Relaxed structures: Pmmn CuTe(001) on F-43m GaP(110)

5 cells of CuTe(001) on 3 of GaP(110), with [010] along [1-10]; the film is strained by +2.1% and −3.6% in the plane and +0.7% along its normal. The learned potential PET-MAD placed the film on the substrate, for up to three pairs of terminations. DFT then relaxed up to 6 Å on each side of the interface, with the rest of the substrate held and the rest of the film rigid, and the same atoms of each slab alone.

The interface (20 Cu, 30 Ga, 30 P and 20 Te atoms), relaxed in r2SCAN+rVV10:
100
Lattice="3.8427 0 0 0 16.3033 0 0 0 44.8" pbc="T T F"
P 3.837 1.202 6.639
P 3.837 6.637 6.639
P 3.837 12.071 6.639
Ga 1.916 2.338 7.239
Ga 1.916 7.773 7.239
Ga 1.916 13.207 7.239
Ga 3.842 0.001 8.689
Ga 3.842 5.435 8.689
Ga 3.842 10.87 8.689
P 1.919 4.078 8.775
P 1.919 9.512 8.775
P 1.919 14.946 8.775
P 3.842 1.336 10.666
Ga 1.922 2.704 10.703
P 3.842 6.77 10.666
Ga 1.922 8.138 10.703
P 3.842 12.205 10.666
Ga 1.922 13.572 10.703
Ga 0 0 12.602
P 1.921 4.076 12.602
Ga 0 5.434 12.602
P 1.921 9.51 12.602
Ga 0 10.869 12.602
P 1.921 14.945 12.602
P 0 1.359 14.523
Ga 1.921 2.717 14.523
P 0 6.793 14.523
Ga 1.921 8.152 14.523
P 0 12.227 14.523
Ga 1.921 13.586 14.523
Ga 0 0 16.445
P 1.921 4.076 16.445
Ga 0 5.434 16.445
P 1.921 9.51 16.445
Ga 0 10.869 16.445
P 1.921 14.945 16.445
P 0 1.359 18.366
Ga 1.921 2.717 18.366
P 0 6.793 18.366
Ga 1.921 8.152 18.366
P 0 12.227 18.366
Ga 1.921 13.586 18.366
P 1.922 4.062 20.291
Ga 0 5.422 20.264
P 1.922 9.499 20.302
Ga 0 10.866 20.283
P 1.921 14.92 20.309
Ga 0 16.287 20.272
P 0 1.377 22.192
P 0 6.801 22.188
P 0 12.233 22.23
Ga 1.922 2.734 22.255
Ga 1.922 8.16 22.266
Ga 1.921 13.6 22.293
Ga 0.001 5.072 23.722
Ga 0.001 10.493 23.774
Ga 0 15.985 23.768
P 1.922 3.92 24.3
P 1.922 9.325 24.319
P 1.921 14.825 24.317
Te 0.002 0.947 27.245
Te 0.002 7.411 27.268
Te 0.002 10.79 27.313
Te 0.002 13.937 27.325
Te 0.002 4.182 27.391
Cu 1.924 0.891 28.957
Cu 1.924 7.466 28.98
Cu 1.924 10.718 29.019
Cu 1.924 13.999 29.032
Cu 1.924 4.175 29.094
Cu 0.002 9.063 29.404
Cu 0.002 15.607 29.433
Cu 0.002 2.501 29.466
Cu 0.002 5.862 29.463
Cu 0.002 12.379 29.487
Te 1.924 9.095 31.127
Te 1.924 2.507 31.168
Te 1.924 5.84 31.168
Te 1.924 12.333 31.18
Te 1.924 15.626 31.153
Te 0.002 0.931 34.407
Te 0.002 4.192 34.407
Te 0.002 7.452 34.407
Te 0.002 10.713 34.407
Te 0.002 13.974 34.407
Cu 1.925 0.937 36.123
Cu 1.925 4.197 36.123
Cu 1.925 7.458 36.123
Cu 1.925 10.719 36.123
Cu 1.925 13.979 36.123
Cu 0.002 2.563 36.547
Cu 0.002 5.823 36.547
Cu 0.002 9.084 36.547
Cu 0.002 12.345 36.547
Cu 0.002 15.605 36.547
Te 1.921 2.559 38.273
Te 1.921 5.82 38.273
Te 1.921 9.08 38.273
Te 1.921 12.341 38.273
Te 1.921 15.602 38.273

The strained slab of Pmmn CuTe(001) alone (20 Cu and 20 Te atoms), relaxed in r2SCAN+rVV10:
40
Lattice="3.8427 0 0 0 16.3033 0 0 0 24" pbc="T T F"
Te 0.001 0.927 6.534
Te 0.001 4.187 6.534
Te 0.001 7.448 6.534
Te 0.001 10.709 6.534
Te 0.001 13.969 6.534
Cu 1.923 0.927 8.25
Cu 1.923 4.188 8.25
Cu 1.923 7.448 8.25
Cu 1.923 10.709 8.25
Cu 1.923 13.97 8.25
Cu 0.001 2.557 8.671
Cu 0.001 5.818 8.671
Cu 0.001 9.079 8.671
Cu 0.001 12.339 8.671
Cu 0.001 15.6 8.671
Te 1.923 2.557 10.382
Te 1.923 5.818 10.382
Te 1.923 9.079 10.382
Te 1.923 12.339 10.382
Te 1.923 15.6 10.382
Te 0.003 0.933 13.582
Te 0.003 4.194 13.582
Te 0.003 7.455 13.582
Te 0.003 10.715 13.582
Te 0.003 13.976 13.582
Cu 1.926 0.939 15.298
Cu 1.926 4.2 15.298
Cu 1.926 7.46 15.298
Cu 1.926 10.721 15.298
Cu 1.926 13.982 15.298
Cu 0.002 2.565 15.722
Cu 0.002 5.826 15.722
Cu 0.002 9.086 15.722
Cu 0.002 12.347 15.722
Cu 0.002 15.608 15.722
Te 1.922 2.561 17.447
Te 1.922 5.822 17.447
Te 1.922 9.083 17.447
Te 1.922 12.343 17.447
Te 1.922 15.604 17.447
